Relaxed structures: Fm-3m Ag(111) on Fm-3m K2S(111)

13 cells of Ag(111) on 4 of K2S(111), with [4-1-3] along [10-1]; the film is strained by +0.1% and +0.1% in the plane and +0.1% along its normal. The learned potential PET-MAD placed the film on the substrate, for up to three pairs of terminations. DFT then relaxed up to 6 Å on each side of the interface, with the rest of the substrate held and the rest of the film rigid, and the same atoms of each slab alone.

The strained slab of Fm-3m Ag(111) alone (Ag65), relaxed in r2SCAN+rVV10:
65
Lattice="10.4163 0 0 -5.2082 9.0208 0 0 0 23.04" pbc="T T F"
Ag 7.602 0.644 6.813
Ag -0.012 1.337 6.813
Ag 2.793 2.03 6.814
Ag 5.596 2.722 6.812
Ag 8.403 3.422 6.811
Ag 0.791 4.113 6.812
Ag 3.595 4.806 6.813
Ag 6.402 5.495 6.816
Ag -1.21 6.196 6.812
Ag 1.592 6.89 6.81
Ag 4.396 7.58 6.814
Ag -3.218 8.274 6.812
Ag -0.413 8.97 6.813
Ag 3.193 0.412 9.174
Ag 5.998 1.107 9.173
Ag 8.803 1.801 9.173
Ag 1.19 2.495 9.173
Ag 3.994 3.188 9.173
Ag 6.799 3.881 9.172
Ag -0.811 4.579 9.172
Ag 1.993 5.271 9.173
Ag 4.797 5.963 9.175
Ag -2.814 6.657 9.173
Ag -0.009 7.353 9.173
Ag 2.795 8.045 9.174
Ag -4.817 8.739 9.173
Ag 9.202 0.183 11.52
Ag 1.59 0.876 11.52
Ag 4.395 1.57 11.52
Ag 7.199 2.264 11.52
Ag -0.413 2.958 11.52
Ag 2.391 3.652 11.52
Ag 5.196 4.346 11.52
Ag -2.416 5.04 11.52
Ag 0.388 5.734 11.52
Ag 3.193 6.428 11.52
Ag 5.997 7.122 11.52
Ag -1.615 7.816 11.52
Ag 1.19 8.509 11.52
Ag 7.604 0.644 13.87
Ag -0.008 1.338 13.87
Ag 2.796 2.032 13.87
Ag 5.601 2.726 13.87
Ag 8.405 3.42 13.87
Ag 0.793 4.114 13.87
Ag 3.598 4.808 13.87
Ag 6.402 5.502 13.87
Ag -1.21 6.196 13.87
Ag 1.594 6.889 13.87
Ag 4.399 7.583 13.87
Ag -3.213 8.277 13.87
Ag -0.409 8.971 13.87
Ag 3.195 0.414 16.23
Ag 5.999 1.108 16.23
Ag 8.804 1.802 16.23
Ag 1.192 2.496 16.23
Ag 3.996 3.19 16.23
Ag 6.801 3.884 16.23
Ag -0.811 4.578 16.23
Ag 1.993 5.272 16.23
Ag 4.797 5.966 16.23
Ag -2.814 6.66 16.23
Ag -0.01 7.354 16.23
Ag 2.794 8.047 16.23
Ag -4.818 8.741 16.23
